Relaxed structures: AlAs/In0.25Al0.75As on In0.25Al0.75As(110)

Each layer is strained to the substrate's lattice, and an alloy is one quasirandom cell.

Bulk AlAs, strained in its (110) plane (AlAs), relaxed in r2SCAN+rVV10:
{"group": "Imm2", "cell": {"a": 3.965, "b": 4.081, "c": 5.771}, "sites": [["Al", "2b", 0, 0.5, 0.2519], ["As", "2a", 0, 0, 0.4981]]}

A superlattice of the two layers (56 Al, 64 As and 8 In atoms), relaxed in r2SCAN:
128
Lattice="8.1614 0 0 0 11.542 0 0 0 32.1645" pbc="T T T"
Al 0.001 0.006 0.978
Al 4.08 0.008 0.956
As 2.041 4.344 0.973
As 6.12 4.352 0.987
Al 0.001 5.769 0.962
Al 4.079 5.77 0.967
As 2.04 10.132 0.991
As 6.121 10.131 0.958
As 4.082 1.467 2.948
As 0.001 7.237 2.946
As 4.08 7.238 2.95
Al 6.121 8.661 2.943
As -0.001 1.47 2.958
Al 2.041 2.888 2.958
Al 6.121 2.89 2.964
Al 2.041 8.66 2.961
Al 0 0.002 4.935
Al 4.081 0.002 4.934
As 2.041 4.355 4.938
As 6.121 4.356 4.941
Al 0 5.776 4.935
Al 4.081 5.775 4.935
As 2.04 10.124 4.941
As 6.121 10.121 4.933
As 0 1.469 6.913
As 4.082 1.466 6.921
Al 2.041 2.89 6.919
Al 6.121 2.89 6.919
As 0 7.238 6.921
As 4.081 7.238 6.918
Al 2.041 8.658 6.92
Al 6.121 8.659 6.92
Al 0 0.001 8.889
Al 4.082 0.002 8.907
As 2.042 4.355 8.902
As 6.12 4.355 8.898
Al 0 5.776 8.908
Al 4.082 5.778 8.903
As 2.04 10.126 8.897
As 6.122 10.122 8.907
As 0 1.463 10.865
As 4.082 1.462 10.897
Al 2.041 2.882 10.878
Al 6.122 2.884 10.872
As 0.001 7.242 10.896
As 4.081 7.25 10.883
Al 2.039 8.667 10.88
Al 6.123 8.668 10.901
As 6.116 4.36 12.838
Al 4.08 5.766 12.849
Al 0.001 0.01 12.852
Al 4.081 0.007 12.894
As 2.046 4.352 12.853
Al 0.002 5.77 12.878
As 2.04 10.128 12.863
As 6.122 10.128 12.898
As 8.159 1.548 14.767
Al 2.058 2.912 14.849
Al 6.107 2.908 14.819
As 4.081 7.205 14.84
Al 2.056 8.622 14.812
As 4.088 1.463 14.897
As 0 7.236 14.867
Al 6.106 8.622 14.858
As 2.04 4.414 16.801
As 6.122 4.383 16.775
As 2.139 10.053 16.772
In 8.137 11.495 16.841
Al 4.096 5.785 16.856
Al 8.146 5.789 16.864
As 6.019 9.963 16.906
Al 4.099 11.496 16.864
As 4.08 1.251 18.941
In 2.062 2.9 18.944
In 6.099 2.899 18.939
As 8.064 7.116 18.946
As 0 1.336 19.033
As 4.177 7.091 18.951
In 2.052 8.618 18.952
Al 6.105 8.609 18.969
Al 4.092 5.779 21.02
Al 8.147 5.784 21.022
As 6.12 10.062 20.996
Al 4.096 11.502 21.025
Al 8.144 11.505 21.032
As 2.048 4.422 21.071
As 6.111 4.399 21.081
As 2.038 10.146 21.086
As 8.154 1.536 22.922
As 4.092 1.453 23.011
Al 2.057 2.901 22.999
Al 6.107 2.893 23
As 0 7.245 23.012
As 4.08 7.221 23.002
Al 2.054 8.621 22.998
Al 6.107 8.62 23
As 6.121 4.376 24.946
As 2.04 4.4 24.954
Al 4.094 5.775 25.004
Al 8.148 5.779 25.001
As 6.021 9.973 25.04
As 2.138 10.058 24.951
Al 4.099 11.501 24.997
In 8.14 11.504 25.016
As 4.081 1.257 27.073
In 2.065 2.907 27.11
In 6.098 2.907 27.118
As 4.179 7.078 27.101
As 8.064 7.112 27.079
In 2.056 8.609 27.119
Al 6.104 8.602 27.095
As 0.001 1.347 27.211
As 6.12 10.057 29.114
Al 4.098 11.499 29.148
As 2.044 4.427 29.24
Al 4.095 5.789 29.189
Al 8.145 5.792 29.161
As 2.04 10.145 29.246
Al 8.143 11.499 29.199
As 6.116 4.398 29.268
As 4.086 1.46 31.116
As 0 7.249 31.148
Al 6.122 8.657 31.143
As 8.157 1.461 31.153
Al 2.04 2.881 31.151
Al 6.122 2.877 31.182
As 4.08 7.257 31.161
Al 2.04 8.659 31.186
